Relaxed surfaces of SrPb2V2O8 (R-3m)

Miller indices refer to the conventional cell with roughly a = 5.7 Å, c = 20.4 Å. A slab's termination, or an adsorbate's site, needn't be the most stable one. Unless it was free, the lattice is the bulk crystal's, which may come from another functional.

A (01-18) slab (40 O, 10 Pb, 5 Sr and 10 V atoms), relaxed in r2SCAN with the first 25 atoms held:
65
Lattice="5.6656 0 0 0 14.7118 0 0 0 27.1916" pbc="T T F"
O 2.833 7.055 11.651
V 2.833 5.356 11.888
Pb 0 7.373 12.234
O 1.402 11.937 12.187
O 4.263 11.937 12.187
O 2.833 1.901 12.323
O 0 0.218 12.625
Pb 2.833 9.458 12.714
O 1.431 4.895 12.762
O 4.235 4.895 12.762
V 0 11.476 13.061
O 0 9.777 13.297
Sr 2.833 13.59 13.596
O 0 2.691 13.895
V 0 0.992 14.131
O 1.431 7.573 14.43
O 4.235 7.573 14.43
Pb 2.833 3.009 14.478
O 0 12.25 14.566
O 2.833 10.566 14.869
O 1.402 0.531 15.005
O 4.263 0.531 15.005
Pb 0 5.095 14.957
V 2.833 7.112 15.304
O 2.833 5.413 15.54
O 1.487 6.068 7.958
O 4.179 6.068 7.958
Pb 2.833 4.197 8.114
O 0 8.846 8.338
O 0 3.921 8.709
V 0 5.597 8.691
Sr 2.833 7.848 9.117
O 0 11.504 9.26
V 0 9.864 9.647
O 1.385 1.527 10.011
O 4.28 1.527 10.011
O 0 6.037 10.341
Pb 2.833 11.72 10.266
O 2.833 4.499 10.395
Pb 0 14.39 10.359
O 1.468 9.484 10.548
O 4.198 9.484 10.548
V 2.833 1.133 10.835
O 2.833 14.133 11.056
Sr 0 3.394 11.198
Sr 0 9.074 15.993
O 2.833 13.046 16.135
V 2.833 11.334 16.357
O 1.468 2.984 16.643
O 4.198 2.984 16.643
O 2.833 7.969 16.796
Pb 0 12.79 16.833
Pb 2.833 0.748 16.926
O 0 6.43 16.851
O 1.385 10.941 17.181
O 4.28 10.941 17.181
V 0 2.604 17.544
O 0 0.964 17.932
Sr 2.833 4.62 18.075
V 0 6.871 18.501
O 0 8.547 18.482
O 0 3.621 18.854
Pb 2.833 8.271 19.077
O 1.487 6.4 19.234
O 4.179 6.4 19.234

A (10-11) slab (48 O, 12 Pb, 6 Sr and 12 V atoms), relaxed in r2SCAN with the first 28 atoms held:
78
Lattice="7.4796 0 0 -3.188 10.487 0 0 0 29.7029" pbc="T T F"
Sr 2.146 2.183 12.468
Sr 4.292 7.426 12.468
Pb 5.98 3.674 13.425
Pb 0.646 8.918 13.425
O 4.314 1.295 13.598
O -1.02 6.539 13.598
O -0.022 1.524 13.745
O 1.061 4.172 13.745
O 2.124 6.768 13.745
O 3.207 9.416 13.745
O 3.801 4.566 13.998
O -1.532 9.81 13.998
V 2.279 5.189 14.398
V -3.055 10.432 14.398
V 4.158 1.359 15.305
V -1.176 6.603 15.305
O 2.636 1.982 15.705
O 4.782 7.226 15.705
O 5.376 2.376 15.958
O -1.02 5.024 15.958
O 0.042 7.619 15.958
O 1.126 10.268 15.958
O 7.457 0.009 16.105
O 2.124 5.253 16.105
Pb 0.457 2.874 16.278
Pb 2.603 8.117 16.278
Sr 4.292 4.365 17.235
Sr -1.042 9.609 17.235
Sr 0.127 0.528 8.216
Pb 3.973 2.405 8.495
O 1.502 2.707 8.465
Pb -1.091 7.251 8.492
O 3.835 8.543 8.468
O -0.906 9.97 8.739
O 4.362 4.753 8.81
O 1.09 7.804 8.826
O 6.377 2.553 9.002
O 0.062 5.184 8.988
O 5.319 0.003 9.059
V 0.266 3.522 9.332
V 2.39 8.783 9.306
V -1.137 9.801 10.402
V 4.178 4.635 10.482
O 0.68 0.282 10.72
O 3.827 2.919 10.734
O -1.388 8.098 10.7
O 0.609 3.516 11.023
O 2.612 8.715 11.039
O 2.953 5.667 11.053
Pb 5.722 0.589 11.4
O 5.573 5.087 11.355
Pb 0.622 5.879 11.354
O 0.136 10.412 11.384
Pb 6.049 0.715 18.303
O 0.968 1.379 18.319
Pb 0.482 5.913 18.349
O 3.01 6.705 18.348
O 5.972 3.077 18.664
O -1.85 6.125 18.65
O 0.495 8.275 18.68
O 3.611 1.022 18.983
O 2.492 3.694 19.003
O 4.756 8.873 18.969
V 4.405 7.157 19.221
V 2.24 1.991 19.301
V 6.193 3.009 20.397
V 0.837 8.27 20.371
O 6.452 1.302 20.644
O 1.042 6.608 20.715
O 2.206 9.239 20.7
O 0.014 3.988 20.877
O 4.221 7.039 20.893
O 2.009 1.822 20.964
O 4.748 3.249 21.235
Pb 2.195 4.541 21.211
O -0.399 9.085 21.238
Pb 4.61 9.386 21.208
Sr 4.165 0.777 21.487

A (0001) slab (16 O, 4 Pb, 2 Sr and 4 V atoms), relaxed in r2SCAN with the first 10 atoms held:
26
Lattice="5.6656 0 0 -2.8328 4.9065 0 0 0 27.4726" pbc="T T F"
V 0 0 11.816
O 0 1.619 12.382
O -1.431 4.097 12.382
O 1.431 4.097 12.382
Pb 2.833 1.636 13.046
Pb 0 3.271 14.426
O 1.402 0.81 15.09
O 4.263 0.81 15.09
O 2.833 3.288 15.09
V 0 0 15.657
Pb 0 0 7.918
O 2.833 0.031 8.405
O 1.443 2.438 8.405
O 4.222 2.438 8.405
V 2.833 1.636 8.976
O 0 0 10.089
Sr 0 3.271 10.302
O 2.833 1.636 10.695
O 0 3.271 16.778
Sr 2.833 1.636 17.17
O 0 0 17.384
V 0 3.271 18.497
O -1.389 2.469 19.067
O 1.389 2.469 19.067
O 0 4.875 19.067
Pb 0 0 19.555

A (01-15) slab (32 O, 8 Pb, 4 Sr and 8 V atoms), relaxed in r2SCAN with the first 20 atoms held:
52
Lattice="5.6656 0 0 2.8328 10.5885 0 0 0 27.2151" pbc="T T F"
O 2.833 3.01 11.533
Pb 5.666 3.445 12.036
V 5.666 7.63 11.974
Sr 2.833 9.809 12.049
V 2.833 1.4 12.124
Pb 2.833 5.585 12.063
O 5.666 6.019 12.565
O 1.431 1.135 13.076
O 4.235 1.135 13.076
O 5.666 8.705 13.281
O 2.833 7.124 13.934
O 1.431 4.105 14.139
O 4.235 4.105 14.139
O 2.833 9.809 14.65
V 2.833 3.84 15.091
Pb 5.666 1.795 15.179
Sr 5.666 6.02 15.166
V 2.833 8.199 15.241
Pb 5.666 10.244 15.153
O 2.833 2.23 15.682
O 5.666 4.043 7.927
O 1.462 1.21 8.167
O 4.203 1.21 8.167
O 5.666 6.836 8.326
Pb 5.666 9.994 8.714
Sr 2.833 3.231 8.907
V 5.666 0.881 8.992
V 5.666 5.297 9.015
Pb 2.833 7.298 9.202
O 2.833 9.779 9.337
O 1.456 5.086 9.982
O 4.209 5.086 9.982
O 5.666 1.658 10.489
O 2.833 0.247 10.845
O 4.214 7.866 11.064
O 7.117 7.866 11.064
O 4.284 7.963 16.151
O 7.047 7.963 16.151
O 2.833 4.993 16.37
O 5.666 3.582 16.726
O 1.456 0.154 17.233
O 4.209 0.154 17.233
O 5.666 6.05 17.878
Pb 5.666 8.531 18.014
V 5.666 4.359 18.223
V 2.833 10.532 18.2
Sr 2.833 2.009 18.308
Pb 2.833 5.835 18.501
O 2.833 8.993 18.889
O 1.462 4.03 19.048
O 4.203 4.03 19.048
O 5.666 1.197 19.288
